Hexagonal Y3NiLi2Al3 from first principles

This crystal was built from Y3NiZn2Al3 (P-62m; itself a constructed crystal) by replacing Zn by Li.

How was it computed?
Structure relaxed by r2SCAN in our DFT code. Also run on that structure: the hybrid HSE06 (our DFT code). Relaxed separately: PBEsol (our DFT code) and the machine-learned potential MACE-MPA-0.

Computing times, on virtual CPUs of a shared AMD EPYC server
Method | k-points | One run
r2SCAN (our DFT code) | 5×5×7 | 77 s on 1 CPU
PBEsol (our DFT code) | 5×5×7 | 52 s on 1 CPU
r2SCAN+rVV10 (our DFT code) | 5×5×7 | 64 s on 1 CPU
TM (VASP) | 5×5×7 | not given
HSE06 (our DFT code) | 5×5×7 | 2.6 min on 6 CPUs
HSEsol (our DFT code) | 5×5×7 | 2.2 min on 6 CPUs
MACE-MPA-0 | n/a | under 1 s on 1 CPU
PBEsol+DMFT (w2dynamics) | 8×6×6 | not given
One run is the wall time to compute the 9-atom cell from scratch, at fixed geometry with those k-points, plus any analysis of its bands, orbitals and charges, which differs between methods. DMFT's k-points and times are for primitive cells, which can have fewer atoms, and one run covers its bands and all the iterations of its loop.

r2SCAN tends to overstate a metal's moments. HSE06 tends to make a metal's bands too wide and its moments too large, so a GGA is often nearer to measurement. The density of states is a broadened average over interpolated bands, and can be 20% or more from the value at the Fermi level itself. The spins were started parallel, and another order may lie lower.

What does the calculation predict?
Formation energy (eV/atom): r2SCAN gives −0.348, PBEsol gives −0.314, MACE-MPA-0 gives −0.345
Spin moment per atom (μB): r2SCAN gives 0.25, HSE06 gives 0.19, PBEsol gives 0.04
Volume per atom (Å³): r2SCAN gives 20.21, PBEsol gives 19.69, MACE-MPA-0 gives 20.38
Bulk modulus (GPa): PBEsol gives 58, MACE-MPA-0 gives 52
Density of states at E_F (states/eV per atom): r2SCAN gives 0.50, HSE06 gives 0.46, PBEsol gives 0.93
Shear modulus (GPa): PBEsol gives 32, MACE-MPA-0 gives 32

It has no band gap in r2SCAN. It has none in HSE06 or HSEsol either. Dynamical mean-field theory (PBEsol+DMFT in w2dynamics; U = 8.5 eV and J = 0.93 eV on Ni d) describes the paramagnet at 600 K. Such results depend on U and J. The paramagnet is a Fermi liquid. It has a mass enhancement of 1.0 and no large unscreened d moment.

What is known of its stability?
At 0 K, PBEsol finds no imaginary vibration at the zone centre.

Where are the atoms?
The crystal is hexagonal (P-62m). Its primitive cell in extended XYZ format, in Å:
9
Lattice="7.0546 0 0 -3.5273 6.1095 0 0 0 4.22" pbc="T T T"
Al 5.488 0 2.11
Al 0.783 1.357 2.11
Al -2.744 4.753 2.11
Ni 0 0 0
Li 0 4.073 2.11
Li 3.527 2.036 2.11
Y 2.773 0 0
Y 2.141 3.708 0
Y -1.387 2.402 0